Relaxed crystal structures

CrF3 (I4/mcm), relaxed in r2SCAN+U:
{"group": "I4/mcm", "cell": {"a": 5.25, "c": 7.61}, "sites": [["Cr", "4c", 0, 0, 0], ["F", "4a", 0, 0, 0.25], ["F", "8h", 0.1914, 0.6914, 0]]}

CrF3 (R-3c), relaxed in PBE0:
{"group": "R-3c", "cell": {"a": 5.116, "c": 13.188}, "sites": [["Cr", "6b", 0, 0, 0], ["F", "18e", 0.404, 0, 0.25]]}

CrF3 (Pnma), relaxed in r2SCAN+U:
{"group": "Pnma", "cell": {"a": 10.936, "b": 7.312, "c": 5.057}, "sites": [["Cr", "8d", 0.3685, 0.5001, 0.5714], ["F", "8d", 0.2789, 0.446, 0.8858], ["F", "8d", 0.5263, 0.4523, 0.7252], ["F", "4c", 0.3557, 0.25, 0.4644], ["F", "4c", 0.6194, 0.25, 0.322]]}

CrF3 (Pnma), relaxed in r2SCAN+U:
{"group": "Pnma", "cell": {"a": 5.26, "b": 7.278, "c": 4.994}, "sites": [["Cr", "4a", 0, 0, 0], ["F", "4c", 0.0267, 0.25, 0.1164], ["F", "8d", 0.3065, 0.9426, 0.1871]]}

CrF3 (R-3c), relaxed in r2SCAN+U:
{"group": "R-3c", "cell": {"a": 4.897, "c": 44.635}, "sites": [["Cr", "6b", 0, 0, 0], ["Cr", "12c", 0, 0, 0.059], ["F", "18e", 0.3591, 0, 0.25], ["F", "36f", 0.2947, 0.0138, 0.0295]]}

CrF (Pnma), relaxed in r2SCAN+U:
{"group": "Pnma", "cell": {"a": 7.031, "b": 3.272, "c": 4.939}, "sites": [["Cr", "4c", -0.0742, 0.25, 0.1994], ["F", "4c", 0.1582, 0.25, 0.4433]]}

CrF3 (P21/c), relaxed in r2SCAN+U:
{"group": "P2_1/c", "cell": {"a": 14.506, "b": 4.979, "c": 5.266, "beta": 92.32}, "sites": [["Cr", "2a", 0, 0, 0], ["Cr", "2b", 0.5, 0, 0], ["Cr", "4e", 0.2492, 0, 0.9726], ["F", "4e", 0.0304, 0.6885, 0.8083], ["F", "4e", 0.1245, 0.121, 0.9855], ["F", "4e", 0.2194, 0.6884, 0.1642], ["F", "4e", 0.2784, 0.1886, 0.2806], ["F", "4e", 0.3746, 0.6179, 0.4597], ["F", "4e", 0.4709, 0.1867, 0.3033]]}
